Relaxed point defects in BeGeP2 (I-42d)

Each is one defect in a periodic cell, named by the atoms that it adds and removes. Nearby atoms may have rearranged, and its site needn't be the most stable one. Unless it was free, the lattice is the bulk crystal's, which may come from another functional.

One interstitial Ge atom (Be12Ge13P24, charge +3, atomic moments summing to 0.6 μB), loosely relaxed in r2SCAN:
49
Lattice="2.5924 -7.7772 -5.1993 2.5924 7.7772 -5.1993 7.7772 -2.5924 5.1993" pbc="T T T"
Ge 7.772 -0.007 -7.787
Be 5.179 2.566 -7.815
Be 5.19 -2.603 -7.715
P 3.876 -3.777 -6.489
P 6.458 -1.407 -6.48
P 3.895 1.454 -6.48
Ge 5.174 -5.182 -5.178
Be 7.718 -2.593 -5.193
Ge 5.156 -0.005 -5.176
Ge 10.364 -0.031 -5.212
Be 2.591 2.522 -5.174
Be 7.794 2.551 -5.22
Ge 2.585 5.173 -5.159
P 3.763 -6.503 -3.889
P 6.605 -3.895 -3.893
P 3.737 -1.319 -3.891
P 8.915 -1.299 -3.907
P 6.626 1.283 -3.898
P 11.686 -3.821 -3.827
P 3.87 3.832 -3.82
Be 7.688 -0.09 -2.661
Be 2.662 0.067 -2.672
Be 7.741 -5.187 -2.589
Ge 5.189 -2.602 -2.613
Be 7.79 5.158 -2.593
Ge 10.24 -2.494 -2.473
Ge 5.268 2.468 -2.484
P 9.06 -9.228 -1.308
P 6.487 -6.379 -1.292
P 3.938 -4.089 -1.34
P 9.034 -4.038 -1.273
P 1.347 -1.236 -1.327
P 6.46 -1.17 -1.292
P 8.991 1.214 -1.318
P 6.431 4.071 -1.305
P 3.863 1.133 -1.249
Be 10.349 -10.306 0.004
Be 10.369 -5.186 -0.02
Ge 2.802 -2.653 0.022
Ge 7.753 -2.591 -0.009
Be 5.182 -0.023 0.001
Ge 7.567 2.635 0.061
P 9.23 -6.533 1.257
P 6.309 -3.88 1.263
P 4.066 -1.277 1.348
P 9.167 -1.302 1.315
P 6.276 1.252 1.35
Ge 7.771 -5.205 2.399
Ge 7.761 -0.006 2.614

One interstitial Ge atom (Be12Ge13P24, charge +1, atomic moments summing to 0.4 μB), loosely relaxed in r2SCAN:
49
Lattice="2.5924 -7.7772 -5.1993 2.5924 7.7772 -5.1993 7.7772 -2.5924 5.1993" pbc="T T T"
Be 5.294 -2.479 -7.714
P 3.946 1.408 -6.554
P 3.896 -3.78 -6.452
P 6.526 -1.377 -6.443
Be 2.665 2.486 -5.321
Ge 5.216 -5.202 -5.175
Be 7.759 -2.577 -5.175
Ge 5.183 0.013 -5.173
Ge 10.336 0.007 -5.157
P 3.754 -6.477 -3.892
P 6.633 -3.889 -3.888
P 11.783 -3.848 -3.922
P 3.747 -1.309 -3.904
P 8.906 -1.286 -3.874
P 6.639 1.301 -3.889
P 3.877 3.911 -3.933
Ge 5.207 -7.745 -2.594
Be 2.618 -5.166 -2.622
Be 7.783 -5.189 -2.597
Ge 5.19 -2.594 -2.612
Ge 10.34 -2.581 -2.597
Be 2.61 -0.023 -2.607
Be 7.737 -0.027 -2.605
Ge 5.194 2.544 -2.581
P 9.034 1.178 -1.356
P 6.372 4.121 -1.367
P 6.496 -6.327 -1.286
P 3.904 -4.028 -1.311
P 9.073 -4.037 -1.301
P 6.471 -1.163 -1.299
P 1.302 -1.138 -1.306
P 3.875 1.139 -1.301
P 8.966 -9.315 -1.196
Ge 2.671 -2.524 -0.05
Ge 7.644 2.695 -0.108
Be 5.182 -5.189 -0.007
Be 10.361 -5.172 -0.005
Ge 7.742 -2.624 -0.017
Be 0.03 -0.003 0.005
Be 5.188 -0.002 -0.031
P 9.218 -6.476 1.302
P 6.318 -3.905 1.304
P 9.182 -1.354 1.316
P 4.057 -1.249 1.306
P 6.312 1.271 1.304
Ge 9.301 1.286 1.305
Ge 7.792 -5.164 2.585
Be 5.158 -2.6 2.566
Ge 7.633 -0.126 2.715

P in place of one Be atom (Be11Ge12P25, charge +3), loosely relaxed in r2SCAN:
48
Lattice="2.5924 -7.7772 -5.1993 2.5924 7.7772 -5.1993 7.7772 -2.5924 5.1993" pbc="T T T"
Be 5.248 -2.599 -7.798
Ge 7.802 -0.064 -7.756
Be 5.126 2.606 -7.795
P 3.885 -3.721 -6.507
P 6.46 -1.434 -6.469
P 3.893 1.436 -6.489
Ge 5.239 -5.131 -5.267
Be 7.764 -2.614 -5.207
P 12.96 -2.593 -5.198
Ge 5.168 0.007 -5.176
Be 7.763 2.576 -5.222
Ge 10.321 0.031 -5.132
Ge 5.226 5.129 -5.135
P 3.802 -6.442 -3.879
P 6.605 -3.892 -3.876
P 11.752 -3.914 -3.867
P 3.735 -1.306 -3.887
P 8.905 -1.309 -3.902
P 6.614 1.298 -3.905
P 3.748 3.868 -3.894
Be 7.785 -5.186 -2.609
Ge 5.181 -2.577 -2.601
Ge 10.323 -2.528 -2.56
Be 7.752 -0.005 -2.613
Be 2.61 0.05 -2.618
Ge 5.192 2.579 -2.613
Ge 10.292 2.567 -2.639
Be 7.769 5.115 -2.619
P 9.049 -9.165 -1.333
P 6.49 -6.348 -1.316
P 3.887 -4.027 -1.324
P 9.066 -4.026 -1.304
P 1.326 -1.197 -1.324
P 6.477 -1.159 -1.301
P 9.066 1.139 -1.306
P 3.898 1.162 -1.301
P 6.465 4.017 -1.301
Ge 7.739 2.551 -0.064
Be 10.362 -5.166 -0.012
Ge 7.777 -2.58 -0.019
Be 5.197 0.003 -0.015
Be 10.374 0.002 -0.016
P 9.208 -6.453 1.301
P 6.339 -3.887 1.265
P 4.052 -1.29 1.311
P 9.219 -1.297 1.282
P 6.344 1.296 1.311
Ge 7.848 0.038 2.549

P in place of one Be atom (Be11Ge12P25, charge +1), loosely relaxed in r2SCAN:
48
Lattice="2.5924 -7.7772 -5.1993 2.5924 7.7772 -5.1993 7.7772 -2.5924 5.1993" pbc="T T T"
Be 5.246 -2.591 -7.828
Ge 7.791 -0.043 -7.801
Be 5.126 2.587 -7.817
P 3.893 -3.714 -6.522
P 6.461 -1.434 -6.498
P 3.887 1.44 -6.491
Ge 5.232 -5.134 -5.253
Be 7.779 -2.581 -5.228
Ge 5.179 0.001 -5.185
Be 7.768 2.584 -5.195
Ge 5.276 5.071 -5.174
P 3.777 -6.431 -3.899
P 6.634 -3.859 -3.91
P 11.779 -3.903 -3.9
P 3.733 -1.306 -3.885
P 8.905 -1.277 -3.919
P 6.626 1.288 -3.895
P 3.754 3.861 -3.905
Be 7.77 -5.167 -2.62
Ge 5.182 -2.604 -2.595
Ge 10.338 -2.528 -2.601
Be 2.61 0.019 -2.599
Be 7.76 -0.015 -2.602
Ge 5.185 2.572 -2.606
Ge 10.346 2.597 -2.586
Be 7.776 5.146 -2.591
P 8.944 -9.095 -1.273
P 6.418 -6.256 -1.349
P 3.93 -4.122 -1.342
P 9.067 -4.028 -1.316
P 1.436 -1.248 -1.259
P 6.477 -1.163 -1.294
P 3.894 1.144 -1.287
P 9.064 1.136 -1.297
P 6.472 4.017 -1.305
Ge 7.677 -7.658 0.014
Be 10.364 -5.171 -0.013
Ge 7.771 -2.595 0.001
Be 5.188 -0.021 0.003
Be 10.362 -0.012 0
Ge 7.737 2.554 -0.04
P 9.204 -6.448 1.309
P 6.336 -3.885 1.315
P 4.065 -1.321 1.32
P 9.21 -1.31 1.318
P 6.319 1.276 1.329
Ge 7.795 0.013 2.601
P 7.781 -2.603 5.121

P in place of one Be atom (Be11Ge12P25, charge +2, atomic moments summing to 0.4 μB), loosely relaxed in r2SCAN:
48
Lattice="2.5924 -7.7772 -5.1993 2.5924 7.7772 -5.1993 7.7772 -2.5924 5.1993" pbc="T T T"
Be 5.249 -2.598 -7.813
Ge 7.801 -0.053 -7.781
Be 5.121 2.594 -7.805
P 3.889 -3.72 -6.514
P 6.462 -1.431 -6.487
P 3.889 1.432 -6.488
Ge 5.226 -5.144 -5.257
Be 7.77 -2.598 -5.218
Ge 5.178 0.004 -5.178
Ge 10.284 0.088 -5.164
Be 7.767 2.582 -5.208
Ge 5.265 5.091 -5.162
P 3.777 -6.449 -3.883
P 6.614 -3.877 -3.897
P 11.776 -3.898 -3.878
P 3.736 -1.305 -3.889
P 8.905 -1.291 -3.913
P 6.62 1.296 -3.899
P 3.758 3.867 -3.903
Be 7.778 -5.174 -2.617
Ge 5.179 -2.591 -2.595
Ge 10.327 -2.529 -2.581
Be 2.614 0.035 -2.611
Be 7.756 -0.009 -2.608
Ge 5.187 2.575 -2.61
Ge 10.324 2.588 -2.601
Be 7.772 5.133 -2.602
P 8.971 -9.107 -1.295
P 6.448 -6.294 -1.337
P 3.914 -4.085 -1.338
P 9.064 -4.025 -1.306
P 1.409 -1.243 -1.287
P 6.477 -1.161 -1.298
P 9.064 1.14 -1.301
P 3.898 1.154 -1.293
P 6.466 4.016 -1.305
Ge 7.745 2.563 -0.051
Be 10.36 -5.171 -0.011
Ge 7.769 -2.587 -0.005
Be 5.195 -0.007 -0.004
Be 10.37 -0.003 -0.009
P 9.199 -6.45 1.309
P 6.338 -3.889 1.297
P 4.059 -1.308 1.313
P 9.214 -1.302 1.299
P 6.34 1.29 1.319
Ge 7.817 0.02 2.581
P 7.781 -2.604 5.136

Be in place of one P atom (Be13Ge12P23, charge +1), loosely relaxed in r2SCAN:
48
Lattice="2.5924 -7.7772 -5.1993 2.5924 7.7772 -5.1993 7.7772 -2.5924 5.1993" pbc="T T T"
Be 5.221 -2.579 -7.818
Ge 7.698 -0.036 -7.733
Be 4.961 2.828 -7.561
P 3.893 -3.687 -6.565
P 3.914 1.366 -6.493
P 6.492 -1.497 -6.436
Ge 5.098 -5.141 -5.255
Be 7.785 -2.647 -5.175
Ge 5.221 -0.035 -5.169
Ge 10.344 -0.006 -5.181
Be 2.61 2.6 -5.205
Ge 5.206 5.197 -5.155
Be 4.046 -6.488 -3.912
P 6.583 -3.915 -3.899
P 11.809 -3.883 -3.895
P 3.749 -1.299 -3.901
P 8.935 -1.314 -3.892
P 6.627 1.303 -3.892
P 3.771 3.885 -3.905
Be 7.75 -5.204 -2.612
Ge 5.194 -2.583 -2.618
Ge 10.355 -2.6 -2.607
Be 2.62 0.029 -2.623
Be 7.783 -0.005 -2.607
Ge 5.195 2.596 -2.601
Be 7.782 5.176 -2.595
P 9.085 -9.139 -1.308
P 6.481 -6.37 -1.295
P 3.916 -4.006 -1.282
P 9.046 -4.021 -1.311
P 1.354 -1.157 -1.311
P 6.469 -1.149 -1.302
P 3.873 1.201 -1.308
P 9.099 1.162 -1.312
P 6.503 4.016 -1.294
Be 10.126 4.938 -0.27
Be 5.206 -5.202 0
Be 10.382 -5.163 -0.046
Ge 7.777 -2.569 -0.013
Be 5.155 0.015 -0.02
Ge 7.78 2.566 -0.017
P 9.234 -6.481 1.261
P 6.354 -3.871 1.289
P 4.022 -1.264 1.327
P 9.212 -1.285 1.291
P 6.337 1.296 1.284
Ge 7.78 -5.167 2.589
Ge 7.799 0.045 2.565

Be in place of one P atom (Be13Ge12P23, charge +3), relaxed in r2SCAN:
48
Lattice="2.5924 -7.7772 -5.1993 2.5924 7.7772 -5.1993 7.7772 -2.5924 5.1993" pbc="T T T"
Be 5.223 -2.567 -7.802
Be 5.405 -0.043 -7.811
Be 5.027 2.829 -7.667
P 3.993 1.309 -6.601
P 3.866 -3.731 -6.497
P 6.533 -1.375 -6.484
Ge 5.406 -4.969 -5.395
Be 7.852 -2.615 -5.222
Be 2.625 2.634 -5.22
Ge 5.231 -0.022 -5.087
P 6.64 -3.85 -3.862
P 11.776 -3.85 -3.894
P 3.739 -1.293 -3.889
P 8.918 -1.256 -3.932
P 6.646 1.341 -3.898
P 3.777 3.921 -3.922
Ge 5.126 -7.592 -2.761
Be 7.803 -5.184 -2.607
Ge 10.262 -2.599 -2.637
Ge 5.179 -2.549 -2.595
Be 2.595 0.037 -2.627
Be 7.772 0.015 -2.615
Ge 5.21 2.634 -2.631
P 9.127 1.16 -1.352
P 9.075 -9.138 -1.34
P 6.467 -6.308 -1.35
P 3.9 -3.991 -1.299
P 9.047 -4.012 -1.292
P 1.32 -1.146 -1.329
P 6.49 -1.137 -1.31
P 3.913 1.165 -1.315
P 6.531 4.027 -1.317
Be 10.186 5.031 -0.228
Ge 7.746 -7.749 -0.052
Ge 7.78 2.519 -0.081
Be 5.203 -5.155 -0.032
Be 10.374 -5.142 -0.021
Ge 7.769 -2.56 -0.008
Ge 2.609 -2.545 0
Be 5.207 0.011 -0.012
P 9.196 -6.461 1.233
P 6.332 -3.842 1.276
P 9.247 -1.282 1.255
P 4.001 -1.234 1.295
P 6.378 1.312 1.291
Ge 7.823 0.011 2.54
Ge 7.77 -5.139 2.551
Be 5.187 -2.55 2.578

Be in place of one P atom (Be13Ge12P23, charge -3), loosely relaxed in r2SCAN:
48
Lattice="2.5924 -7.7772 -5.1993 2.5924 7.7772 -5.1993 7.7772 -2.5924 5.1993" pbc="T T T"
Be 5.203 -2.569 -7.816
Be 5.156 2.501 -7.824
P 3.933 -3.739 -6.518
P 6.514 -1.43 -6.494
P 3.877 1.444 -6.479
Be 2.612 -2.614 -5.21
Be 7.779 -2.58 -5.199
Be 12.864 -2.516 -5.194
Ge 5.188 -0.018 -5.21
Ge 5.083 -5.269 -5.112
Be 3.819 -6.542 -3.937
P 6.636 -3.882 -3.931
P 11.817 -3.846 -3.907
P 3.737 -1.301 -3.884
P 8.951 -1.28 -3.91
P 6.626 1.298 -3.924
P 3.777 3.92 -3.921
Ge 5.11 -7.695 -2.69
Be 7.754 -5.186 -2.613
Ge 5.183 -2.645 -2.616
Ge 10.374 -2.584 -2.591
Be 2.59 0.025 -2.575
Be 7.775 -0.008 -2.61
Ge 5.195 2.602 -2.612
P 9.039 -9.244 -1.322
P 6.481 -6.363 -1.322
P 3.836 -4.073 -1.342
P 9.067 -4.033 -1.296
P 6.473 -1.174 -1.308
P 3.881 1.209 -1.298
P 9.062 1.158 -1.298
P 6.497 4.039 -1.301
P 1.253 -1.016 -1.216
Ge 7.798 -7.749 -0.032
Be 5.193 -5.201 -0.047
Ge 7.773 -2.599 0.011
Ge 2.62 -2.507 -0.019
Be 5.163 -0.011 -0.019
Be 10.358 0.011 0.006
Ge 7.777 2.605 0.022
P 9.247 -6.525 1.306
P 6.359 -3.941 1.293
P 4.059 -1.307 1.337
P 9.204 -1.273 1.312
P 6.332 1.285 1.301
Ge 7.848 -5.189 2.625
Be 5.201 -2.627 2.559
Ge 7.774 0.009 2.634

Be in place of one P atom (Be13Ge12P23, charge +2, atomic moments summing to 0.6 μB), loosely relaxed in r2SCAN:
48
Lattice="2.5924 -7.7772 -5.1993 2.5924 7.7772 -5.1993 7.7772 -2.5924 5.1993" pbc="T T T"
Be 5.218 -2.577 -7.789
Be 5.414 -0.06 -7.78
Be 5.05 2.812 -7.688
P 4.002 1.308 -6.599
P 3.913 -3.73 -6.501
P 6.539 -1.396 -6.471
Ge 5.192 -5.18 -5.186
Be 7.835 -2.637 -5.202
Be 2.628 2.64 -5.213
Ge 5.242 -0.034 -5.081
P 6.625 -3.868 -3.905
P 11.789 -3.835 -3.902
P 3.743 -1.305 -3.891
P 8.918 -1.249 -3.942
P 6.636 1.359 -3.894
P 3.784 3.928 -3.922
Ge 5.102 -7.58 -2.778
Be 7.791 -5.156 -2.627
Ge 5.217 -2.566 -2.617
Ge 10.267 -2.589 -2.647
Be 2.624 0.045 -2.624
Be 7.774 0.026 -2.624
Ge 5.181 2.624 -2.599
P 9.086 -9.123 -1.355
P 6.464 -6.3 -1.362
P 9.131 1.166 -1.352
P 3.91 -3.981 -1.308
P 9.055 -4.008 -1.302
P 1.328 -1.136 -1.336
P 6.493 -1.132 -1.316
P 3.899 1.19 -1.306
P 6.533 4.036 -1.323
Be 10.193 5.049 -0.232
Ge 7.746 -7.746 -0.063
Be 10.393 -5.156 -0.052
Ge 7.779 2.531 -0.081
Be 5.204 -5.155 -0.036
Ge 2.611 -2.543 -0.006
Ge 7.786 -2.546 -0.023
Be 5.198 0.028 -0.037
P 9.202 -6.455 1.224
P 6.346 -3.835 1.264
P 9.247 -1.273 1.262
P 4.002 -1.221 1.285
P 6.375 1.319 1.285
Ge 7.779 -5.134 2.551
Be 5.19 -2.544 2.571
Ge 7.842 0.054 2.553

Be in place of one P atom (Be13Ge12P23, charge -2, atomic moments summing to 0.5 μB), loosely relaxed in r2SCAN:
48
Lattice="2.5924 -7.7772 -5.1993 2.5924 7.7772 -5.1993 7.7772 -2.5924 5.1993" pbc="T T T"
Be 5.203 -2.569 -7.812
Be 5.136 2.577 -7.785
P 3.927 -3.745 -6.524
P 6.517 -1.43 -6.489
P 3.892 1.42 -6.483
Be 2.62 -2.607 -5.221
Be 7.784 -2.594 -5.197
Be 12.894 -2.554 -5.217
Ge 5.205 -0.021 -5.204
Be 2.592 2.593 -5.2
Ge 5.07 -5.25 -5.107
Be 3.771 -6.525 -3.944
P 6.626 -3.889 -3.927
P 11.828 -3.855 -3.927
P 3.763 -1.304 -3.891
P 8.96 -1.295 -3.9
P 6.623 1.305 -3.904
P 3.77 3.897 -3.91
Ge 5.073 -7.679 -2.681
Be 7.757 -5.192 -2.607
Ge 5.206 -2.622 -2.619
Ge 10.39 -2.599 -2.606
Be 2.598 0.005 -2.585
Be 7.792 0 -2.607
Ge 5.179 2.585 -2.595
P 9.053 -9.224 -1.323
P 6.491 -6.38 -1.307
P 3.878 -4.03 -1.316
P 9.074 -4.026 -1.303
P 6.477 -1.163 -1.305
P 1.271 -1.114 -1.259
P 3.868 1.2 -1.29
P 9.081 1.184 -1.296
P 6.495 4.02 -1.304
Ge 7.797 -7.769 -0.014
Be 5.206 -5.2 -0.034
Ge 2.609 -2.553 0.003
Ge 7.779 -2.589 -0.006
Be 5.156 -0.011 -0.017
Ge 7.773 2.598 0.029
P 9.246 -6.504 1.304
P 6.348 -3.895 1.287
P 4.007 -1.278 1.33
P 9.202 -1.286 1.309
P 6.326 1.278 1.295
Ge 7.814 -5.175 2.585
Be 5.177 -2.591 2.566
Ge 7.771 0.016 2.614

Be in place of one Ge atom (Be13Ge11P24, charge -2), relaxed in r2SCAN:
48
Lattice="2.5924 -7.7772 -5.1993 2.5924 7.7772 -5.1993 7.7772 -2.5924 5.1993" pbc="T T T"
Be 5.236 -2.572 -7.766
Be 5.146 2.56 -7.765
Ge 7.729 -0.045 -7.745
P 3.897 -3.754 -6.489
P 6.403 -1.357 -6.401
P 3.969 1.352 -6.402
Ge 5.191 -5.194 -5.19
Be 2.616 -2.562 -5.176
Be 7.749 -2.578 -5.237
Be 5.188 -0.002 -5.205
Ge 10.358 0.003 -5.179
Be 2.628 2.569 -5.235
Be 7.748 2.556 -5.184
Ge 5.185 5.169 -5.192
Be 2.597 7.769 -5.198
P 3.837 -1.22 -3.987
P 6.537 1.217 -3.987
P 3.758 -6.489 -3.882
P 6.607 -3.879 -3.89
P 11.801 -3.884 -3.873
P 8.94 -1.315 -3.892
P 3.753 3.877 -3.889
Ge 5.227 2.547 -2.657
Be 7.776 -5.184 -2.601
Ge 5.134 -2.553 -2.644
Ge 10.415 -2.54 -2.551
Be 2.626 -0.044 -2.641
Be 7.751 0.03 -2.648
Ge 10.367 2.586 -2.596
Be 7.77 5.176 -2.604
P 9.064 -9.203 -1.291
P 6.48 -6.357 -1.301
P 3.889 -4.021 -1.303
P 9.08 -4.014 -1.301
P 1.307 -1.167 -1.301
P 6.479 -1.167 -1.317
P 3.888 1.167 -1.313
P 9.066 1.157 -1.296
P 6.468 4.006 -1.302
Ge 7.771 -2.592 -0.009
Be 5.18 -0.007 -0.016
Ge 7.787 2.605 0.003
P 9.215 -6.474 1.306
P 6.344 -3.899 1.297
P 4.007 -1.287 1.311
P 9.211 -1.299 1.299
P 6.353 1.291 1.299
Ge 7.787 -0.003 2.604

Be in place of one Ge atom (Be13Ge11P24, charge -1, atomic moments summing to 0.6 μB), loosely relaxed in r2SCAN:
48
Lattice="2.5924 -7.7772 -5.1993 2.5924 7.7772 -5.1993 7.7772 -2.5924 5.1993" pbc="T T T"
Be 5.208 -2.572 -7.765
Ge 7.743 -0.028 -7.765
Be 5.165 2.572 -7.775
P 3.894 -3.756 -6.495
P 6.394 -1.352 -6.443
P 3.991 1.346 -6.439
Ge 5.191 -5.19 -5.195
Be 2.606 -2.562 -5.173
Be 7.744 -2.57 -5.206
Ge 10.365 0.006 -5.19
Be 2.625 2.56 -5.202
Be 7.754 2.562 -5.182
Ge 5.186 5.173 -5.193
Be 5.182 0.005 -5.135
P 3.837 -1.235 -3.991
P 6.54 1.23 -3.985
P 3.758 -6.488 -3.896
P 6.605 -3.878 -3.895
P 11.797 -3.881 -3.889
P 8.939 -1.302 -3.899
P 3.765 3.866 -3.894
Be 7.777 -5.187 -2.601
Ge 5.138 -2.556 -2.637
Ge 10.399 -2.553 -2.556
Be 2.621 -0.041 -2.628
Be 7.755 0.019 -2.628
Ge 5.223 2.543 -2.628
Be 7.776 5.179 -2.605
P 9.065 -9.205 -1.294
P 6.478 -6.352 -1.299
P 3.892 -4.02 -1.301
P 9.072 -4.016 -1.303
P 1.307 -1.171 -1.3
P 6.477 -1.167 -1.317
P 3.884 1.159 -1.308
P 9.069 1.15 -1.308
P 6.468 4.019 -1.308
Ge 7.768 -2.592 -0.01
Be 0.006 -0.007 -0.004
Be 5.186 -0.01 -0.012
Ge 7.782 2.599 0.008
P 9.212 -6.477 1.306
P 6.343 -3.899 1.296
P 4.011 -1.291 1.307
P 9.209 -1.305 1.295
P 6.351 1.288 1.297
Ge 7.779 -5.187 2.6
Ge 7.786 -0.004 2.605

Ge in place of one Be atom (Be11Ge13P24, charge +2), loosely relaxed in r2SCAN:
48
Lattice="2.5924 -7.7772 -5.1993 2.5924 7.7772 -5.1993 7.7772 -2.5924 5.1993" pbc="T T T"
Be 5.223 -2.62 -7.784
Ge 7.811 -0.036 -7.754
Be 5.151 2.615 -7.781
P 3.887 -3.744 -6.492
P 6.468 -1.428 -6.485
P 3.894 1.428 -6.495
Ge 5.236 -5.142 -5.232
Be 7.773 -2.597 -5.21
Ge 12.954 -2.59 -5.199
Ge 5.181 0.006 -5.186
Ge 10.335 0.033 -5.159
Be 7.77 2.581 -5.216
Ge 5.218 5.136 -5.167
P 6.623 -3.875 -3.885
P 3.753 -1.3 -3.902
P 8.92 -1.3 -3.904
P 6.615 1.3 -3.901
P 3.747 3.874 -3.902
P 3.838 -6.403 -3.826
P 11.714 -3.966 -3.822
Be 7.784 -5.182 -2.609
Ge 5.183 -2.579 -2.602
Ge 10.322 -2.554 -2.562
Be 2.62 0.031 -2.632
Be 7.763 -0.003 -2.61
Ge 5.183 2.583 -2.613
Ge 10.32 2.561 -2.64
Be 7.748 5.138 -2.636
P 8.992 -9.132 -1.382
P 1.368 -1.234 -1.373
P 6.492 -6.337 -1.299
P 3.896 -4.027 -1.308
P 9.056 -4.021 -1.29
P 6.481 -1.161 -1.302
P 9.066 1.149 -1.301
P 3.892 1.162 -1.298
P 6.465 4.023 -1.307
Be 10.366 -5.171 -0.01
Ge 7.767 -2.585 -0.004
Be 5.188 -0.007 -0.017
Be 10.372 -0.006 -0.016
Ge 7.731 2.56 -0.047
P 9.213 -6.47 1.296
P 6.338 -3.892 1.28
P 4.027 -1.291 1.297
P 9.209 -1.296 1.29
P 6.332 1.292 1.296
Ge 7.818 0.038 2.555

P in place of one Ge atom (Be24Ge23P49, charge +1), relaxed in r2SCAN:
96
Lattice="-7.7772 -7.7772 -5.1993 7.7772 -7.7772 -5.1993 5.1848 -5.1848 10.3986" pbc="T T T"
P 1.164 -14.252 -9.107
Be 0.036 -12.972 -7.779
P 1.31 -11.785 -6.499
P -1.244 -14.185 -6.445
Be 2.584 -18.135 -5.174
P 0.001 -15.552 -5.198
Be -2.576 -12.963 -5.173
Be 2.587 -12.973 -5.223
Ge -5.172 -10.373 -5.186
Ge 0.008 -10.353 -5.2
Ge 5.173 -10.387 -5.21
Be -2.594 -7.766 -5.187
P 1.369 -14.311 -3.955
P 3.77 -16.852 -3.9
P 3.742 -11.684 -3.897
P -1.428 -11.647 -3.899
P -3.761 -9.069 -3.88
P 1.437 -9.057 -3.905
P 6.609 -9.087 -3.909
P -1.418 -6.468 -3.904
P 3.776 -6.471 -3.879
Be 2.585 -15.584 -2.613
Ge -0.027 -12.963 -2.603
Ge 5.183 -12.972 -2.602
Be -2.592 -10.359 -2.589
Be 2.591 -10.368 -2.612
Be 7.749 -10.358 -2.584
Ge 0.005 -7.763 -2.597
Ge 5.189 -7.807 -2.594
Ge -5.186 -7.745 -2.596
Be -2.582 -5.177 -2.607
Be 2.6 -5.178 -2.59
P 1.306 -16.716 -1.288
P 3.876 -14.401 -1.316
P -3.902 -11.511 -1.298
P 1.303 -11.545 -1.322
P 6.477 -11.545 -1.301
P -1.285 -9.201 -1.303
P 3.882 -9.21 -1.3
P -3.877 -6.339 -1.302
P 1.298 -6.332 -1.291
P -1.288 -4.023 -1.303
P 3.912 -4.029 -1.295
P 9.023 -9.142 -1.246
Ge 2.612 -18.149 0.015
Be 5.179 -15.566 0.002
Be 0.009 -15.542 0.005
Ge 2.612 -12.952 -0.008
Ge 7.779 -12.968 0.002
Ge -2.604 -12.945 0.016
Be 0.005 -10.377 -0.013
Be 5.2 -10.356 -0.025
Ge -2.58 -7.775 -0.002
Ge 2.589 -7.772 0.001
Be 0.003 -5.168 0.014
Be 0.007 -0.009 -0.002
P 6.413 -9.018 1.246
P 4.031 -16.867 1.328
P 6.341 -14.255 1.296
P 1.18 -14.244 1.298
P -1.153 -11.665 1.297
P 9.217 -11.676 1.3
P 4.047 -11.649 1.297
P 1.166 -9.08 1.293
P -1.157 -6.479 1.299
P 4.017 -6.47 1.298
P 1.166 -3.864 1.324
Ge 2.599 -15.55 2.605
Ge 7.785 -15.547 2.584
Be 0.008 -12.96 2.601
Be 5.19 -12.957 2.604
Be 10.378 -12.968 2.607
Ge -2.579 -10.372 2.604
Ge 2.603 -10.369 2.597
Ge 7.813 -10.364 2.598
Be 0.004 -7.781 2.595
Be 5.201 -7.743 2.584
Ge 2.592 -5.175 2.61
P -1.283 -14.131 3.9
P 3.884 -14.114 3.906
P 9.074 -14.126 3.898
P 1.305 -11.796 3.898
P 6.495 -11.781 3.889
P 11.676 -11.801 3.9
P -1.294 -8.936 3.898
P 3.914 -8.936 3.873
P 1.301 -6.616 3.895
P 6.476 -6.604 3.909
Be 7.797 -12.95 5.2
Ge 0.009 -10.361 5.193
Ge 5.198 -10.357 5.195
Be 2.61 -7.774 5.184
P 1.442 -9.07 6.488
P 6.628 -9.068 6.5
P 3.757 -6.482 6.501
Ge 5.192 -7.775 7.8
